Relaxed structures from a DFT study of a free-standing 1.5 nm diameter [100] nanowire of NiSi (Pnma); 76 atoms per repeat

They can include metastable forms, forms that only their symmetry keeps from distorting, and reference structures, such as a clean host or a free molecule. Many lattices were held, and may come from another functional.

A wire (38 Ni and 38 Si atoms), relaxed in PBEsol:
76
Lattice="5.1166 0 0 0 25.9 0 0 -12.95 22.4301" pbc="T F F"
Si 3.411 6.475 3.774
Si 1.767 4.934 4.471
Si 1.766 8.016 4.47
Ni 0.101 6.475 5.183
Ni 0.11 3.601 5.254
Ni 0.11 9.348 5.254
Ni 2.614 3.412 5.925
Ni 2.614 9.537 5.925
Ni 2.553 6.475 6.077
Si 4.199 1.936 6.368
Si 4.199 11.013 6.367
Si 4.144 4.945 6.568
Si 4.144 8.005 6.568
Si 0.96 3.206 7.356
Si 0.96 9.744 7.356
Si 0.87 6.475 7.494
Ni 2.569 1.672 7.93
Ni 2.569 11.277 7.93
Ni 2.495 4.853 8.123
Ni 2.495 8.097 8.123
Ni 5.017 1.561 8.526
Ni 5.017 11.389 8.525
Ni 5.065 4.812 8.758
Ni 5.065 8.138 8.758
Si 3.505 3.178 9.328
Si 3.505 9.772 9.328
Si 3.479 0.154 9.446
Si 3.485 6.475 9.388
Si 3.479 12.796 9.446
Si 1.582 1.584 9.993
Si 1.582 11.366 9.992
Si 1.6 4.783 10.313
Si 1.6 8.167 10.313
Ni 0.019 0.341 10.901
Ni 0.013 3.096 10.905
Ni 0.049 6.475 10.885
Ni 0.013 9.854 10.905
Ni 0.019 12.609 10.901
Ni 2.577 0.341 11.529
Ni 2.571 3.096 11.525
Ni 2.607 6.475 11.545
Ni 2.571 9.854 11.525
Ni 2.577 12.609 11.529
Si 4.158 4.783 12.117
Si 4.158 8.167 12.117
Si 4.14 1.584 12.438
Si 4.14 11.366 12.438
Si 0.921 0.154 12.984
Si 0.927 6.475 13.042
Si 0.921 12.796 12.984
Si 0.946 3.178 13.102
Si 0.946 9.772 13.102
Ni 2.507 4.812 13.672
Ni 2.507 8.138 13.672
Ni 2.459 1.561 13.905
Ni 2.459 11.389 13.904
Ni 5.054 4.853 14.307
Ni 5.054 8.097 14.307
Ni 0.01 1.673 14.5
Ni 0.01 11.278 14.5
Si 3.428 6.475 14.936
Si 3.518 3.206 15.074
Si 3.518 9.744 15.074
Si 1.586 4.945 15.862
Si 1.586 8.005 15.863
Si 1.641 1.937 16.063
Si 1.641 11.014 16.063
Ni 5.111 6.475 16.353
Ni 0.056 3.413 16.505
Ni 0.056 9.538 16.505
Ni 2.668 3.602 17.176
Ni 2.66 6.475 17.247
Ni 2.668 9.349 17.176
Si 4.325 4.934 17.96
Si 4.325 8.016 17.96
Si 0.853 6.475 18.656

A wire (38 Ni and 38 Si atoms), relaxed in r2SCAN:
76
Lattice="5.1166 0 0 0 25.9 0 0 -12.95 22.4301" pbc="T F F"
Si 3.359 6.475 3.698
Si 1.762 4.908 4.405
Si 1.761 8.042 4.4
Ni 0.075 6.475 5.124
Ni 0.104 3.587 5.208
Ni 0.105 9.361 5.207
Ni 2.616 3.399 5.876
Ni 2.616 9.548 5.876
Ni 2.549 6.478 5.997
Si 4.203 1.924 6.335
Si 4.202 11.024 6.334
Si 4.138 4.936 6.517
Si 4.141 8.015 6.52
Si 0.959 3.199 7.299
Si 0.959 9.75 7.299
Si 0.865 6.475 7.42
Ni 2.582 1.7 7.923
Ni 2.582 11.249 7.922
Ni 2.502 4.864 8.09
Ni 2.502 8.087 8.09
Ni 5.022 1.596 8.52
Ni 5.021 11.354 8.518
Ni 5.071 4.821 8.708
Ni 5.071 8.128 8.709
Si 3.503 3.2 9.332
Si 3.504 9.75 9.331
Si 3.488 0.172 9.441
Si 3.488 6.475 9.381
Si 3.488 12.778 9.44
Si 1.594 1.597 9.981
Si 1.593 11.353 9.98
Si 1.6 4.798 10.273
Si 1.6 8.152 10.273
Ni 0.025 0.373 10.902
Ni 0.014 3.132 10.912
Ni 0.041 6.475 10.893
Ni 0.014 9.817 10.912
Ni 0.025 12.577 10.901
Ni 2.583 0.373 11.529
Ni 2.572 3.133 11.518
Ni 2.599 6.475 11.537
Ni 2.572 9.818 11.518
Ni 2.583 12.577 11.528
Si 4.159 4.798 12.157
Si 4.158 8.152 12.157
Si 4.152 1.597 12.45
Si 4.152 11.353 12.449
Si 0.929 0.172 12.99
Si 0.93 6.475 13.049
Si 0.93 12.778 12.989
Si 0.946 3.2 13.099
Si 0.945 9.75 13.098
Ni 2.513 4.822 13.722
Ni 2.513 8.129 13.722
Ni 2.463 1.596 13.912
Ni 2.463 11.354 13.91
Ni 5.061 4.863 14.34
Ni 5.061 8.086 14.34
Ni 0.024 1.701 14.508
Ni 0.024 11.25 14.507
Si 3.423 6.475 15.01
Si 3.518 3.2 15.132
Si 3.518 9.751 15.131
Si 1.582 4.935 15.91
Si 1.579 8.014 15.913
Si 1.644 1.926 16.097
Si 1.644 11.026 16.095
Ni 5.107 6.472 16.433
Ni 0.057 3.402 16.554
Ni 0.057 9.551 16.554
Ni 2.663 3.588 17.223
Ni 2.662 9.363 17.222
Ni 2.634 6.475 17.306
Si 4.319 4.908 18.03
Si 4.32 8.042 18.025
Si 0.8 6.475 18.732
